Relaxed structures: Fm-3m PaN(110) on Cmcm LaRh(001)

4 cells of PaN(110) on 3 of LaRh(001), with [1-12] along [1-10]; the film is strained by +1.0% and −1.6% in the plane and +0.3% along its normal. The learned potential PET-MAD placed the film on the substrate, for up to three pairs of terminations. DFT then relaxed up to 6 Å on each side of the interface, with the rest of the substrate held and the rest of the film rigid, and the same atoms of each slab alone.

The interface (18 La, 28 N, 28 Pa and 18 Rh atoms), relaxed in r2SCAN+rVV10:
92
Lattice="-1.983 5.7565 0 -9.9149 -5.7565 0 0 0 35.84" pbc="T T F"
La -9.89 -4.516 6.562
La -7.907 1.241 6.562
La -3.941 1.241 6.562
Rh -9.914 -0.886 6.753
Rh -5.948 -0.886 6.753
Rh -1.982 -0.886 6.753
La -7.917 -1.679 8.566
La -3.951 -1.679 8.566
Rh -9.869 1.074 8.634
Rh -5.903 1.074 8.634
Rh -1.937 1.074 8.634
La -1.968 4.078 8.566
La -9.887 -4.232 10.611
Rh -9.877 -1.082 10.649
Rh -5.911 -1.082 10.649
Rh -1.945 -1.082 10.649
La -7.904 1.524 10.611
La -3.939 1.524 10.611
La -4.055 -1.585 12.613
Rh -5.983 1.016 12.626
La -1.916 4.154 12.575
La -7.936 -1.637 12.707
Rh -1.935 1.01 12.675
Rh -9.976 1.012 12.763
La -3.905 1.794 14.379
Rh -5.955 -0.883 14.722
La -7.899 1.438 14.655
La -9.875 -4.651 14.907
Rh -2.763 -0.815 14.896
Rh -10.638 -1.982 16.418
Rh -4.516 -2.37 16.467
Rh -2.172 1.417 16.782
Rh -9.47 0.369 16.927
La -7.631 -2.031 17.002
La -5.3 0.737 17.184
La -3.53 4.116 17.162
Pa -10.5 -1.937 18.916
Pa -4.512 -1.971 18.97
N -6.545 -0.504 19.012
Pa -8.485 1.01 18.996
N -8.529 -3.22 19.242
Pa -2.531 0.956 19.151
N -4.52 2.402 19.164
N -2.514 5.184 19.289
N -9.524 -0.501 20.629
Pa -7.492 -1.883 20.747
N -7.495 2.398 20.723
N -1.494 2.471 20.725
Pa -9.477 -4.791 20.751
N -3.544 -0.519 20.769
Pa -5.518 0.937 20.758
Pa -3.547 3.814 20.819
N -8.489 -3.34 22.506
Pa -10.467 -1.906 22.51
Pa -4.536 -1.925 22.508
N -6.502 -0.47 22.538
Pa -8.502 0.963 22.493
Pa -2.534 0.964 22.528
N -4.552 2.368 22.54
N -2.531 5.282 22.524
Pa -9.487 -4.793 24.263
Pa -7.504 -1.915 24.263
N -9.487 -0.476 24.263
N -3.538 -0.476 24.263
Pa -5.521 0.963 24.263
N -7.504 2.402 24.263
N -1.555 2.402 24.263
Pa -3.538 3.842 24.263
N -8.505 -3.347 25.944
N -6.522 -0.468 25.944
N -4.539 2.41 25.944
N -2.556 5.288 25.944
Pa -10.479 -1.913 26.023
Pa -4.53 -1.913 26.023
Pa -8.496 0.966 26.023
Pa -2.547 0.966 26.023
Pa -9.48 -4.783 27.824
Pa -7.497 -1.905 27.824
Pa -5.515 0.973 27.824
Pa -3.532 3.852 27.824
N -9.493 -0.467 27.859
N -3.544 -0.467 27.859
N -7.51 2.411 27.859
N -1.561 2.411 27.859
N -8.487 -3.352 29.27
N -6.504 -0.474 29.27
N -4.521 2.404 29.27
N -2.538 5.282 29.27
Pa -10.464 -1.906 29.4
Pa -4.515 -1.906 29.4
Pa -8.481 0.972 29.4
Pa -2.532 0.972 29.4

The strained slab of Fm-3m PaN(110) alone (28 N and 28 Pa atoms), relaxed in r2SCAN+rVV10:
56
Lattice="-1.983 5.7565 0 -9.9149 -5.7565 0 0 0 24" pbc="T T F"
Pa -10.493 -1.89 6.81
Pa -4.542 -1.887 6.809
Pa -8.519 0.996 6.807
Pa -2.569 0.997 6.811
N -8.452 -3.371 6.99
N -6.476 -0.488 6.997
N -4.499 2.395 6.991
N -2.505 5.265 6.997
N -9.504 -0.448 8.399
N -3.555 -0.45 8.4
N -7.521 2.429 8.397
N -1.572 2.429 8.4
Pa -9.5 -4.773 8.508
Pa -7.517 -1.893 8.507
Pa -5.535 0.984 8.508
Pa -3.551 3.864 8.508
Pa -10.491 -1.894 10.249
Pa -4.542 -1.894 10.249
Pa -8.509 0.985 10.249
Pa -2.56 0.985 10.249
N -8.511 -3.331 10.285
N -6.528 -0.453 10.284
N -4.545 2.426 10.285
N -2.561 5.304 10.285
Pa -9.498 -4.773 12.004
Pa -7.515 -1.895 12.004
N -9.498 -0.455 12.004
N -3.549 -0.455 12.004
Pa -5.532 0.984 12.004
N -7.515 2.423 12.004
N -1.566 2.423 12.004
Pa -3.549 3.862 12.004
N -8.516 -3.326 13.685
N -6.533 -0.448 13.685
N -4.55 2.43 13.685
N -2.567 5.309 13.685
Pa -10.491 -1.892 13.764
Pa -4.542 -1.892 13.764
Pa -8.508 0.986 13.764
Pa -2.559 0.986 13.764
Pa -9.492 -4.763 15.565
Pa -7.509 -1.885 15.565
N -9.505 -0.447 15.6
N -3.556 -0.447 15.6
Pa -5.526 0.994 15.565
N -7.522 2.431 15.6
N -1.573 2.431 15.6
Pa -3.543 3.872 15.565
N -8.499 -3.332 17.011
N -6.516 -0.454 17.011
N -4.533 2.425 17.011
N -2.55 5.303 17.011
Pa -10.476 -1.886 17.141
Pa -4.527 -1.886 17.141
Pa -8.493 0.992 17.141
Pa -2.544 0.992 17.141
